Relaxed point defects in TeCd4Si3Be3O12 (P-43n)

Each is one defect in a periodic cell, named by the atoms that it adds and removes. Nearby atoms may have rearranged, and its site needn't be the most stable one. Unless it was free, the lattice is the bulk crystal's, which may come from another functional.

Te in place of one Cd atom (Be12Cd15O48Si12Te5, charge +2), loosely relaxed in r2SCAN:
92
Lattice="8.5905 8.5905 0 8.5905 0 -8.5905 0 8.5905 -8.5905" pbc="T T T"
Te 8.665 8.665 -17.115
Te 10.381 10.401 -15.468
Cd 15.571 15.559 -15.537
O 9.808 9.797 -13.471
O 7.351 7.356 -13.408
Si 8.591 6.438 -12.885
Be 10.759 8.53 -12.869
Be 6.431 8.59 -12.886
Si 8.556 10.746 -12.885
Te 12.871 12.859 -12.904
O 9.863 7.314 -12.355
O 7.317 9.866 -12.354
O 11.637 9.121 -11.662
O 9.146 11.639 -11.678
O 8.049 5.549 -11.635
O 5.551 8.057 -11.628
Cd 5.88 5.883 -11.311
Cd 11.324 11.301 -11.262
Be 8.597 4.302 -10.759
Si 4.299 8.599 -10.744
Si 12.885 8.583 -10.745
Be 8.587 12.888 -10.74
Cd 10.17 7.044 -10.18
Cd 7.01 10.169 -10.171
Cd 15.561 10.246 -10.198
Cd 10.244 15.565 -10.205
O 9.906 4.84 -9.915
O 13.414 9.85 -9.864
O 4.822 9.893 -9.891
O 7.384 3.783 -9.807
O 12.34 7.337 -9.846
O 3.781 7.372 -9.807
O 7.336 12.335 -9.848
O 9.842 13.423 -9.85
O 5.542 5.54 -9.151
O 11.628 11.634 -9.119
Si 6.435 4.304 -8.589
Si 10.735 4.329 -8.637
Be 4.304 6.425 -8.591
Be 12.897 6.448 -8.599
Te 8.62 8.615 -8.577
Be 4.331 10.74 -8.639
Be 12.885 10.736 -8.594
Si 6.439 12.883 -8.603
Si 10.734 12.889 -8.589
O 5.568 3.024 -8.077
O 3.029 5.564 -8.065
O 5.516 11.64 -8.061
O 11.647 5.514 -8.044
O 9.746 3.789 -7.407
O 3.762 9.758 -7.394
O 7.276 4.847 -7.297
O 4.857 7.279 -7.3
O 13.43 7.335 -7.343
O 12.362 9.853 -7.333
O 9.852 12.361 -7.327
O 7.323 13.413 -7.338
Cd 7.047 7.027 -7.005
Cd 10.2 10.198 -6.983
Be 8.508 4.342 -6.424
Si 4.326 8.517 -6.422
Si 12.892 8.593 -6.45
Be 8.59 12.883 -6.446
Cd 5.845 2.695 -5.908
Cd 2.687 5.83 -5.893
Cd 11.294 5.925 -5.86
Cd 5.924 11.314 -5.88
O 8.121 2.95 -5.653
O 5.564 0.528 -5.562
O 0.518 5.565 -5.567
O 2.965 8.095 -5.634
O 11.635 8.065 -5.555
O 9.114 5.533 -5.543
O 5.524 9.134 -5.537
O 8.066 11.626 -5.547
O 7.34 7.342 -4.833
O 9.851 9.845 -4.821
Te 4.286 4.279 -4.286
Si 8.583 6.442 -4.288
Be 6.449 8.588 -4.281
Be 10.736 8.589 -4.297
Si 8.593 10.731 -4.291
O 9.852 7.32 -3.761
O 7.332 9.846 -3.749
O 3.024 0.521 -3.026
O 0.53 3.027 -3.027
O 8.047 5.55 -3.036
O 5.553 8.046 -3.037
Cd 2.691 2.681 -2.73
Cd 5.88 5.88 -2.715
O 5.551 5.55 -0.548
O 2.895 2.906 -0.394

Te in place of one Cd atom (Be12Cd15O48Si12Te5, charge +1, atomic moments summing to 0.6 μB), loosely relaxed in r2SCAN:
92
Lattice="8.5905 8.5905 0 8.5905 0 -8.5905 0 8.5905 -8.5905" pbc="T T T"
Te 8.634 8.632 -17.142
Cd 15.609 15.6 -15.607
Te 10.559 10.591 -15.319
O 7.333 7.341 -13.425
O 9.794 9.782 -13.438
Si 8.577 6.433 -12.9
Be 10.749 8.534 -12.871
Be 6.424 8.582 -12.897
Si 8.557 10.735 -12.874
Te 12.867 12.875 -12.905
O 9.852 7.306 -12.365
O 7.302 9.86 -12.357
O 8.039 5.54 -11.648
O 5.538 8.05 -11.638
O 11.617 9.116 -11.64
O 9.134 11.612 -11.642
Cd 5.873 5.88 -11.321
Cd 11.318 11.3 -11.268
Be 8.592 4.296 -10.767
Si 4.287 8.591 -10.749
Si 12.887 8.591 -10.748
Be 8.592 12.883 -10.737
Cd 10.186 7.05 -10.197
Cd 7.005 10.179 -10.177
Cd 15.608 10.185 -10.152
Cd 10.179 15.605 -10.155
O 9.926 4.844 -9.959
O 4.816 9.899 -9.916
O 13.418 9.863 -9.881
O 9.853 13.419 -9.863
O 7.385 3.775 -9.807
O 12.353 7.345 -9.842
O 3.77 7.366 -9.813
O 7.337 12.344 -9.841
O 5.527 5.522 -9.168
O 11.626 11.628 -9.12
Si 6.427 4.295 -8.597
Si 10.718 4.356 -8.644
Be 4.298 6.416 -8.599
Be 12.891 6.451 -8.59
Te 8.608 8.614 -8.59
Be 4.342 10.724 -8.634
Be 12.887 10.73 -8.603
Si 6.437 12.879 -8.592
Si 10.731 12.886 -8.597
O 5.56 3.018 -8.073
O 3.028 5.552 -8.06
O 11.612 5.56 -8.051
O 5.543 11.613 -8.059
O 9.691 3.844 -7.459
O 3.806 9.711 -7.431
O 12.355 9.835 -7.351
O 7.24 4.848 -7.289
O 4.866 7.243 -7.296
O 13.426 7.32 -7.327
O 9.837 12.352 -7.343
O 7.309 13.412 -7.326
Cd 7.056 7.028 -6.99
Cd 10.198 10.194 -6.983
Si 12.89 8.587 -6.452
Be 8.583 12.883 -6.451
Be 8.5 4.354 -6.438
Si 4.344 8.502 -6.436
Cd 5.874 2.7 -5.906
Cd 2.689 5.851 -5.891
Cd 11.295 5.919 -5.861
Cd 5.918 11.302 -5.875
O 5.552 0.538 -5.562
O 8.124 3 -5.602
O 0.524 5.553 -5.569
O 9.11 5.556 -5.563
O 3.022 8.087 -5.587
O 11.631 8.065 -5.555
O 5.561 9.117 -5.566
O 8.066 11.622 -5.551
O 7.353 7.349 -4.818
O 9.827 9.822 -4.827
Te 4.296 4.275 -4.268
Si 8.593 6.439 -4.286
Be 6.451 8.592 -4.283
Be 10.73 8.579 -4.293
Si 8.584 10.726 -4.291
O 9.87 7.298 -3.756
O 7.312 9.861 -3.75
O 8.046 5.527 -3.053
O 5.535 8.043 -3.059
O 3.017 0.526 -3.033
O 0.535 3.023 -3.037
Cd 2.69 2.682 -2.687
Cd 5.886 5.885 -2.703
O 5.525 5.525 -0.543
O 2.941 2.962 -0.362

Te in place of one Be atom (Be11Cd16O48Si12Te5, charge +4), relaxed in r2SCAN:
92
Lattice="8.5905 8.5905 0 8.5905 0 -8.5905 0 8.5905 -8.5905" pbc="T T T"
Cd 10.106 10.218 -16.181
Cd 15.502 15.552 -15.558
O 9.76 9.955 -13.675
O 7.411 7.359 -13.418
Te 12.991 12.981 -13.073
Si 8.476 6.292 -12.883
Be 6.443 8.591 -12.884
Te 10.74 8.596 -12.89
Si 8.467 10.894 -12.889
O 7.401 9.83 -12.352
O 9.775 7.23 -12.108
O 9.193 11.641 -11.677
O 7.993 5.489 -11.603
O 5.59 8.09 -11.618
O 11.712 9.373 -11.523
Cd 5.799 5.904 -11.283
Cd 11.378 11.893 -11.268
Be 8.574 4.252 -10.705
Si 4.3 8.581 -10.747
Be 8.592 12.899 -10.73
Si 13.007 8.59 -10.586
Cd 6.912 10.217 -10.206
Cd 15.677 10.206 -10.206
Cd 10.234 15.583 -10.25
O 3.79 7.296 -9.882
O 7.344 12.366 -9.853
O 9.904 13.384 -9.89
O 7.345 3.728 -9.819
O 9.834 4.82 -9.849
O 12.285 7.376 -9.837
O 4.793 9.837 -9.831
O 13.492 9.869 -9.782
Cd 10.102 6.961 -9.594
O 5.539 5.517 -9.165
O 11.646 11.625 -9.124
Si 6.443 4.297 -8.595
Si 10.719 4.294 -8.588
Be 4.317 6.409 -8.638
Be 12.884 6.433 -8.577
Be 4.296 10.746 -8.602
Si 6.444 12.884 -8.59
Si 10.759 12.884 -8.593
Te 8.491 8.776 -8.504
Be 12.906 10.774 -8.549
O 3.052 5.558 -8.068
O 11.571 5.593 -8.089
O 5.545 11.62 -8.069
O 5.543 3.073 -8.026
O 7.348 4.866 -7.375
O 4.904 7.305 -7.399
O 13.386 7.348 -7.354
O 9.834 3.765 -7.326
O 3.694 9.798 -7.344
O 12.384 9.892 -7.296
O 9.907 12.386 -7.294
O 7.346 13.407 -7.33
Cd 7.095 6.982 -6.982
Cd 10.232 10.185 -6.935
Si 4.418 8.585 -6.597
Be 8.569 4.34 -6.48
Be 8.593 12.873 -6.452
Si 12.891 8.602 -6.436
Cd 5.795 2.68 -5.913
Cd 2.784 5.301 -5.931
Cd 11.245 5.951 -5.888
Cd 5.971 11.271 -5.916
O 3.121 7.803 -5.658
O 5.59 0.5 -5.56
O 7.978 3.105 -5.578
O 9.093 5.589 -5.596
O 11.622 8.092 -5.564
O 0.604 5.543 -5.509
O 5.481 9.124 -5.53
O 8.093 11.648 -5.539
O 7.3 7.328 -4.799
O 9.853 9.855 -4.798
Si 8.586 6.451 -4.308
Be 6.445 8.591 -4.296
Be 10.739 8.591 -4.297
Si 8.588 10.731 -4.285
Te 4.396 4.204 -4.108
O 9.857 7.321 -3.798
O 7.297 9.858 -3.796
O 8.091 5.534 -3.053
O 5.483 8.054 -3.06
O 3.033 0.503 -3.031
O 0.509 3.001 -2.997
Cd 2.66 2.642 -2.698
Cd 5.974 5.911 -2.666
O 2.983 2.996 -0.497
O 5.54 5.554 -0.519
Te 8.487 8.408 -0.093

Te in place of one Be atom (Be11Cd16O48Si12Te5, charge +2), loosely relaxed in r2SCAN:
92
Lattice="8.5905 8.5905 0 8.5905 0 -8.5905 0 8.5905 -8.5905" pbc="T T T"
Cd 10.141 10.306 -15.929
Cd 15.593 15.535 -15.505
O 10.135 10.52 -13.574
O 7.493 7.262 -13.329
Te 10.302 8.521 -13.12
Te 12.895 12.95 -12.979
Be 6.607 8.581 -12.897
Si 8.648 11.029 -12.939
Si 8.557 6.15 -12.783
O 7.702 9.777 -12.46
O 9.925 6.845 -12.062
O 11.448 9.127 -11.673
O 7.875 5.296 -11.626
O 5.698 8.18 -11.6
O 9.128 11.786 -11.605
Cd 5.772 5.948 -11.325
Cd 11.333 11.543 -11.295
Si 4.367 8.636 -10.753
Si 12.806 8.59 -10.763
Be 8.54 4.158 -10.688
Be 8.563 12.987 -10.682
Cd 7.007 10.236 -10.32
Cd 15.532 10.112 -10.181
Cd 10.256 15.643 -10.188
O 13.293 9.907 -9.961
O 9.807 4.779 -9.864
O 3.854 7.337 -9.901
O 4.849 9.907 -9.853
O 7.365 3.62 -9.753
Cd 10.122 6.948 -9.792
O 12.305 7.372 -9.841
O 7.311 12.371 -9.839
O 9.831 13.486 -9.803
O 5.529 5.482 -9.209
O 11.586 11.631 -9.126
Si 6.426 4.272 -8.605
Si 10.696 4.316 -8.587
Be 4.348 6.418 -8.635
Be 12.893 6.458 -8.593
Be 4.297 10.741 -8.577
Be 12.855 10.747 -8.606
Si 6.416 12.888 -8.577
Si 10.734 12.911 -8.588
Te 8.54 17.102 -8.593
Te 8.546 8.744 -8.549
O 5.508 3.038 -8.059
O 3.068 5.564 -8.068
O 11.571 5.608 -8.109
O 5.504 11.654 -8.028
O 7.29 4.897 -7.378
O 4.917 7.305 -7.398
O 3.71 9.761 -7.372
O 9.791 3.861 -7.316
O 13.447 7.313 -7.333
O 12.417 9.835 -7.316
O 9.902 12.364 -7.295
O 7.337 13.389 -7.319
Cd 7.093 7.04 -6.99
Cd 10.25 10.178 -6.956
Be 8.518 4.409 -6.467
Si 4.386 8.556 -6.545
Si 12.953 8.571 -6.426
Be 8.593 12.821 -6.445
Cd 5.816 2.668 -5.929
Cd 2.781 5.461 -5.903
Cd 11.234 5.928 -5.91
Cd 5.919 11.316 -5.876
O 5.679 0.469 -5.568
O 9.074 5.643 -5.565
O 3.195 7.851 -5.558
O 5.55 9.146 -5.6
O 8.077 11.575 -5.551
O 7.92 3.229 -5.529
O 0.584 5.434 -5.5
O 11.694 8.066 -5.529
O 7.305 7.368 -4.804
O 9.851 9.81 -4.82
Si 8.577 6.504 -4.268
Be 6.405 8.609 -4.321
Be 10.778 8.588 -4.288
Si 8.585 10.682 -4.282
Te 4.379 4.185 -4.148
O 9.87 7.348 -3.753
O 7.293 9.833 -3.757
O 5.403 8.077 -3.133
O 3.096 0.534 -3.05
O 0.527 2.942 -3
O 8.044 5.639 -2.993
Cd 2.67 2.671 -2.654
Cd 5.891 5.944 -2.686
O 2.965 3.002 -0.451
O 5.536 5.56 -0.53

Te in place of one Be atom (Be11Cd16O48Si12Te5, charge +1, atomic moments summing to 0.6 μB), loosely relaxed in r2SCAN:
92
Lattice="8.5905 8.5905 0 8.5905 0 -8.5905 0 8.5905 -8.5905" pbc="T T T"
Cd 10.154 10.266 -15.862
Cd 15.603 15.53 -15.472
O 10.031 10.55 -13.615
O 7.525 7.28 -13.285
Si 8.581 11.078 -12.957
Te 12.889 12.953 -12.967
Be 6.585 8.59 -12.889
Te 10.163 8.589 -12.915
Si 8.569 6.099 -12.819
O 7.544 9.889 -12.494
O 10.01 6.641 -12.161
O 7.852 5.255 -11.668
O 11.728 9.271 -11.715
O 5.678 8.165 -11.598
O 9.097 11.778 -11.602
Cd 5.78 5.94 -11.31
Cd 11.307 11.482 -11.31
Be 8.526 4.148 -10.705
Si 4.358 8.632 -10.742
Si 12.911 8.631 -10.738
Be 8.565 12.985 -10.685
Cd 7.009 10.24 -10.312
Cd 15.626 10.096 -10.178
Cd 10.247 15.62 -10.182
O 9.79 4.752 -9.871
Cd 10.162 6.922 -9.917
O 3.838 7.344 -9.881
O 12.322 7.403 -9.859
O 7.294 12.38 -9.85
O 7.343 3.629 -9.761
O 4.846 9.894 -9.837
O 13.441 9.876 -9.843
O 9.849 13.462 -9.822
O 5.523 5.506 -9.189
O 11.638 11.632 -9.135
Si 6.434 4.296 -8.592
Si 10.679 4.299 -8.593
Be 4.324 6.424 -8.602
Be 12.881 6.461 -8.625
Te 8.563 8.689 -8.624
Be 4.287 10.721 -8.556
Be 12.911 10.757 -8.582
Si 6.387 12.884 -8.591
Si 10.745 12.886 -8.593
Te 8.576 17.082 -8.564
O 3.046 5.554 -8.056
O 11.555 5.603 -8.143
O 5.523 3.084 -7.998
O 5.496 11.641 -8.031
O 7.336 4.962 -7.415
O 9.858 12.31 -7.358
O 9.785 3.845 -7.317
O 4.853 7.303 -7.337
O 13.441 7.293 -7.344
O 3.724 9.773 -7.324
O 12.426 9.84 -7.301
O 7.301 13.387 -7.337
Cd 7.04 7.087 -7.001
Cd 10.249 10.154 -6.992
Be 8.524 4.444 -6.478
Be 8.569 12.785 -6.498
Si 4.326 8.55 -6.446
Si 12.948 8.554 -6.44
Cd 5.784 2.654 -5.879
Cd 2.718 5.679 -5.884
Cd 11.266 5.908 -5.939
Cd 5.891 11.289 -5.871
O 5.675 0.434 -5.582
O 0.51 5.402 -5.581
O 9.119 5.651 -5.566
O 5.558 9.123 -5.563
O 8.064 11.54 -5.589
O 7.858 3.327 -5.518
O 3.151 7.905 -5.457
O 11.693 8.051 -5.536
O 7.334 7.366 -4.828
O 9.872 9.813 -4.846
Si 8.599 6.505 -4.278
Be 6.439 8.592 -4.295
Be 10.787 8.59 -4.294
Si 8.599 10.677 -4.311
Te 4.3 4.235 -4.202
O 7.329 9.822 -3.763
O 9.878 7.362 -3.743
O 3.102 0.545 -3.053
O 0.533 2.94 -3.025
O 8.06 5.64 -3.004
O 5.553 8.06 -3.034
Cd 2.68 2.689 -2.654
Cd 5.887 5.894 -2.72
O 5.501 5.54 -0.558
O 2.96 2.989 -0.447

Te in place of one Si atom (Be12Cd16O48Si11Te5, charge +2), relaxed in r2SCAN:
92
Lattice="8.5905 8.5905 0 8.5905 0 -8.5905 0 8.5905 -8.5905" pbc="T T T"
Cd 15.64 15.579 -15.595
Cd 10.136 9.789 -15.54
O 7.337 7.364 -13.456
O 9.829 9.854 -13.391
Si 8.565 6.45 -12.92
Be 6.442 8.591 -12.886
Be 10.72 8.59 -12.886
Si 8.565 10.732 -12.853
Te 12.935 12.767 -12.827
O 9.834 7.322 -12.383
O 7.332 9.823 -12.318
O 7.997 5.554 -11.685
O 5.551 8.021 -11.657
O 11.581 9.076 -11.588
O 9.103 11.617 -11.599
Cd 5.837 5.882 -11.28
Cd 11.254 11.268 -11.254
Be 8.489 4.308 -10.856
Si 4.32 8.558 -10.746
Si 12.886 8.583 -10.731
Be 8.584 12.889 -10.727
Cd 10.14 7.387 -10.236
Cd 7.046 10.2 -10.181
Cd 15.548 10.208 -10.189
Cd 10.221 15.55 -10.207
O 9.785 5.067 -9.939
O 3.782 7.304 -9.859
O 4.887 9.795 -9.851
O 13.402 9.852 -9.858
O 7.299 12.378 -9.856
O 9.847 13.405 -9.852
O 7.38 3.773 -9.84
O 12.338 7.34 -9.811
O 5.584 5.56 -9.101
O 11.631 11.628 -9.111
Si 6.466 4.295 -8.591
Te 10.739 4.294 -8.591
Be 4.3 6.431 -8.587
Be 12.985 6.56 -8.577
Be 4.397 10.621 -8.603
Be 12.892 10.75 -8.594
Si 6.419 12.886 -8.59
Si 10.738 12.886 -8.591
Te 8.54 8.654 -8.475
O 5.588 3.027 -8.081
O 3.036 5.556 -8.072
O 5.507 11.634 -8.067
O 11.685 5.647 -7.821
O 3.746 9.839 -7.372
O 7.383 4.818 -7.344
O 4.812 7.329 -7.323
O 13.478 7.388 -7.332
O 12.371 9.877 -7.322
O 9.845 12.366 -7.332
O 7.298 13.397 -7.325
O 9.789 3.525 -7.239
Cd 6.956 6.969 -6.987
Cd 10.221 10.223 -6.971
Si 4.296 8.598 -6.45
Be 8.584 12.884 -6.456
Si 12.91 8.623 -6.436
Be 8.489 4.283 -6.326
Cd 5.835 2.709 -5.898
Cd 2.665 5.912 -5.925
Cd 5.931 11.283 -5.914
O 0.512 5.566 -5.584
O 2.992 8.106 -5.593
O 11.642 8.088 -5.562
O 5.54 9.129 -5.55
O 8.074 11.62 -5.555
O 5.55 0.569 -5.525
O 7.998 3.036 -5.498
O 9.137 5.516 -5.546
Cd 11.336 5.94 -5.497
O 7.346 7.338 -4.834
O 9.893 9.888 -4.78
Te 4.346 4.415 -4.36
Si 8.589 6.436 -4.303
Be 6.442 8.591 -4.295
Be 10.755 8.591 -4.295
Si 8.59 10.747 -4.286
O 9.894 7.293 -3.81
O 7.345 9.847 -3.756
Cd 2.752 2.655 -3.096
O 3.054 0.505 -3.029
O 0.55 3.076 -3.045
O 8.071 5.562 -3.035
O 5.539 8.051 -3.041
Cd 5.923 5.892 -2.679
O 3.102 2.948 -0.772
O 5.5 5.54 -0.524
Te 8.542 8.528 -0.122

Te in place of one Si atom (Be12Cd16O48Si11Te5, charge +1, atomic moments summing to 0.8 μB), loosely relaxed in r2SCAN:
92
Lattice="8.5905 8.5905 0 8.5905 0 -8.5905 0 8.5905 -8.5905" pbc="T T T"
Cd 15.596 15.591 -15.641
Cd 10.168 9.895 -15.511
O 7.327 7.39 -13.5
O 9.805 9.849 -13.357
Si 8.547 6.464 -12.967
Be 6.428 8.59 -12.885
Be 10.71 8.589 -12.883
Si 8.542 10.718 -12.805
Te 12.901 12.836 -12.836
O 9.814 7.324 -12.409
O 7.314 9.803 -12.272
O 7.947 5.54 -11.771
O 5.534 8.027 -11.651
O 11.592 9.087 -11.597
O 9.095 11.607 -11.556
Cd 5.824 5.883 -11.267
Cd 11.262 11.28 -11.279
Be 8.581 4.354 -10.949
Si 4.305 8.578 -10.742
Si 12.897 8.599 -10.736
Be 8.576 12.893 -10.699
O 10.021 5.026 -10.326
Cd 10.176 7.283 -10.255
Cd 15.591 10.252 -10.226
Cd 10.225 15.577 -10.169
Cd 7.012 10.185 -10.126
O 4.839 9.84 -9.862
O 13.435 9.878 -9.888
O 7.489 3.815 -9.848
O 3.804 7.313 -9.838
O 12.355 7.372 -9.809
O 7.293 12.366 -9.84
O 9.858 13.418 -9.839
O 5.653 5.563 -9.067
O 11.661 11.638 -9.122
Si 6.558 4.294 -8.591
Te 10.429 4.284 -8.594
Be 4.336 6.426 -8.567
Be 12.892 6.494 -8.584
Be 4.311 10.681 -8.597
Be 12.927 10.755 -8.614
Si 6.395 12.885 -8.589
Si 10.759 12.886 -8.592
Te 8.546 8.622 -8.535
O 5.654 3.026 -8.111
O 3.068 5.545 -8.062
O 5.498 11.63 -8.06
O 11.563 5.619 -7.966
O 3.757 9.808 -7.374
O 7.505 4.772 -7.345
O 4.842 7.304 -7.293
O 13.419 7.33 -7.315
O 12.393 9.863 -7.346
O 9.856 12.353 -7.346
O 7.293 13.41 -7.34
Cd 6.996 6.921 -6.954
Cd 10.223 10.196 -7.012
O 10.043 3.567 -6.843
Be 8.578 12.882 -6.483
Si 4.305 8.584 -6.445
Si 12.891 8.599 -6.439
Be 8.588 4.237 -6.233
Cd 5.829 2.698 -5.914
Cd 2.672 5.906 -5.905
Cd 5.887 11.299 -5.898
Cd 11.324 5.89 -5.693
O 0.508 5.577 -5.627
O 3 8.098 -5.582
O 11.623 8.07 -5.561
O 8.057 11.606 -5.605
O 5.533 0.556 -5.533
O 9.126 5.542 -5.476
O 5.538 9.133 -5.544
O 7.953 3.046 -5.419
O 7.333 7.336 -4.81
O 9.863 9.847 -4.841
Te 4.323 4.363 -4.355
Be 6.434 8.592 -4.296
Be 10.739 8.59 -4.294
Si 8.586 10.726 -4.345
Si 8.582 6.458 -4.244
O 7.333 9.849 -3.783
O 9.86 7.337 -3.747
O 0.539 3.049 -3.111
O 3.037 0.519 -3.029
O 8.052 5.58 -2.983
O 5.54 8.05 -3.047
Cd 2.735 2.696 -2.905
Cd 5.882 5.883 -2.684
O 3.004 2.981 -0.639
O 5.483 5.538 -0.527
Te 8.561 8.586 -0.078

Cd in place of one O atom (Be12Cd17O47Si12Te4, charge +2), loosely relaxed in r2SCAN:
92
Lattice="8.5905 8.5905 0 8.5905 0 -8.5905 0 8.5905 -8.5905" pbc="T T T"
Cd 10.073 10.06 -16.741
Cd 15.53 15.512 -15.481
Cd 10.885 10.828 -14.118
O 7.328 7.282 -13.368
Be 6.497 8.589 -12.894
Si 8.595 10.862 -12.92
Si 8.591 6.397 -12.846
Te 12.846 12.832 -12.847
Be 10.967 8.207 -12.727
O 7.511 9.766 -12.413
O 9.835 7.29 -12.269
O 8.045 5.505 -11.606
O 5.591 8.135 -11.602
O 11.633 9.077 -11.634
O 9.098 11.621 -11.57
Cd 5.907 5.959 -11.269
Cd 11.258 11.264 -11.141
Be 8.578 4.267 -10.708
Si 4.307 8.622 -10.717
Si 12.879 8.566 -10.686
Be 8.555 12.891 -10.699
Cd 7.014 10.181 -10.261
Cd 10.252 15.488 -10.273
Cd 15.493 10.226 -10.245
Cd 10.117 7.005 -10.041
O 3.775 7.335 -9.869
O 7.325 3.738 -9.83
O 9.827 4.827 -9.808
O 12.314 7.324 -9.803
O 4.837 9.847 -9.778
O 13.352 9.861 -9.83
O 7.275 12.347 -9.834
O 9.82 13.377 -9.813
O 5.533 5.548 -9.138
O 11.62 11.627 -9.051
Si 6.432 4.304 -8.591
Si 10.713 4.297 -8.562
Be 4.288 6.446 -8.606
Be 12.87 6.432 -8.552
Be 4.31 10.749 -8.564
Si 6.411 12.873 -8.556
Si 10.723 12.891 -8.554
Te 8.544 8.656 -8.547
Be 12.885 10.746 -8.541
O 3.02 5.579 -8.078
O 5.551 3.05 -8.042
O 11.623 5.507 -8.002
O 5.488 11.647 -7.99
O 7.348 4.876 -7.376
O 4.801 7.365 -7.359
O 9.821 3.653 -7.333
O 13.392 7.321 -7.294
O 3.623 9.858 -7.262
O 12.38 9.867 -7.276
O 9.876 12.375 -7.267
O 7.326 13.378 -7.305
Cd 6.981 7.02 -7.003
Cd 10.211 10.196 -6.957
Be 8.54 4.322 -6.455
Si 4.251 8.562 -6.428
Si 12.911 8.599 -6.405
Be 8.597 12.882 -6.412
Cd 5.799 2.705 -5.881
Cd 2.7 5.756 -5.919
Cd 11.298 5.961 -5.838
Cd 5.96 11.287 -5.841
O 5.61 0.523 -5.551
O 9.132 5.558 -5.581
O 7.926 3.163 -5.501
O 0.542 5.557 -5.531
O 3.008 7.99 -5.524
O 11.669 8.088 -5.491
O 5.474 9.131 -5.526
O 8.083 11.647 -5.503
O 7.307 7.319 -4.829
O 9.868 9.865 -4.797
Si 8.583 6.439 -4.315
Be 6.419 8.575 -4.287
Be 10.746 8.61 -4.267
Si 8.597 10.727 -4.263
Te 4.338 4.354 -4.248
O 9.852 7.33 -3.802
O 7.309 9.845 -3.794
O 3.033 0.564 -2.99
O 0.527 2.989 -2.971
O 8.079 5.543 -3.047
O 5.54 8.054 -3.001
Cd 2.717 2.747 -2.799
Cd 5.941 5.903 -2.637
O 2.958 2.974 -0.528
O 5.531 5.548 -0.491
Te 8.29 8.268 -0.294

Cd in place of one O atom (Be12Cd17O47Si12Te4, charge +4), loosely relaxed in r2SCAN:
92
Lattice="8.5905 8.5905 0 8.5905 0 -8.5905 0 8.5905 -8.5905" pbc="T T T"
Cd 10.16 10.32 -16.111
Cd 15.401 15.556 -15.501
O 7.419 7.417 -13.428
Si 8.62 6.479 -12.859
Te 12.887 12.983 -12.939
Be 11.005 8.238 -12.752
Be 6.404 8.578 -12.84
Si 8.281 11.029 -12.681
O 9.859 7.365 -12.281
O 7.324 9.872 -12.228
O 8.053 5.544 -11.679
O 11.657 9.151 -11.707
O 5.542 8.048 -11.579
O 9.222 11.687 -11.608
Cd 11.461 11.364 -11.291
Cd 5.892 5.879 -11.232
Be 8.616 4.344 -10.742
Si 4.269 8.568 -10.696
Si 12.87 8.628 -10.724
Be 8.594 12.978 -10.643
Cd 15.402 10.418 -10.359
Cd 10.182 15.651 -10.346
Cd 10.139 7.065 -10.058
Cd 6.92 10.164 -9.963
O 9.888 4.889 -9.907
O 12.327 7.357 -9.882
O 7.359 3.859 -9.809
O 3.71 7.328 -9.776
O 4.763 9.847 -9.814
O 13.327 9.917 -9.85
O 7.34 12.364 -9.839
O 9.795 13.525 -9.732
O 5.522 5.588 -9.051
O 11.622 11.712 -9.121
Te 16.991 8.569 -8.688
Si 6.433 4.336 -8.557
Si 10.737 4.387 -8.62
Be 12.859 6.493 -8.597
Be 4.295 10.776 -8.568
Be 12.847 10.786 -8.571
Si 6.449 12.913 -8.58
Si 10.712 12.912 -8.554
Be 4.289 6.486 -8.524
Te 8.517 8.557 -8.528
O 5.55 3.042 -8.117
O 11.613 5.621 -8.055
O 5.575 11.638 -8.051
O 2.978 5.582 -7.882
O 9.799 3.848 -7.394
O 13.358 7.438 -7.379
O 4.768 7.395 -7.293
O 3.704 9.901 -7.313
O 12.356 9.968 -7.261
O 7.384 13.462 -7.349
O 7.256 4.779 -7.227
O 9.903 12.347 -7.232
Cd 1.539 7.129 -7.078
Cd 10.149 10.081 -7.003
Cd 6.908 6.967 -6.949
Be 8.6 4.334 -6.465
Si 4.244 8.651 -6.42
Si 12.856 8.655 -6.424
Be 8.55 12.884 -6.434
Cd 5.892 2.643 -6.024
Cd 11.239 5.955 -5.888
Cd 5.872 11.314 -5.855
Cd 2.764 4.76 -5.658
O 8.203 2.903 -5.589
O 0.647 5.634 -5.574
O 2.882 8.131 -5.615
O 11.59 8.115 -5.568
O 5.555 0.516 -5.522
O 9.082 5.535 -5.538
O 5.445 9.164 -5.471
O 8.041 11.712 -5.503
O 7.241 7.308 -4.8
O 9.894 9.951 -4.817
Si 8.539 6.455 -4.315
Be 6.421 8.613 -4.289
Be 10.717 8.634 -4.313
Si 8.601 10.782 -4.288
Te 4.644 4.044 -3.982
O 9.779 7.393 -3.847
O 7.353 9.856 -3.796
O 2.99 0.464 -2.993
O 0.519 3.048 -2.996
O 8.08 5.566 -3.021
O 5.577 8.143 -2.977
Cd 2.655 2.62 -2.64
Cd 5.948 6.032 -2.612
O 2.994 3.06 -0.485
O 5.558 5.594 -0.482
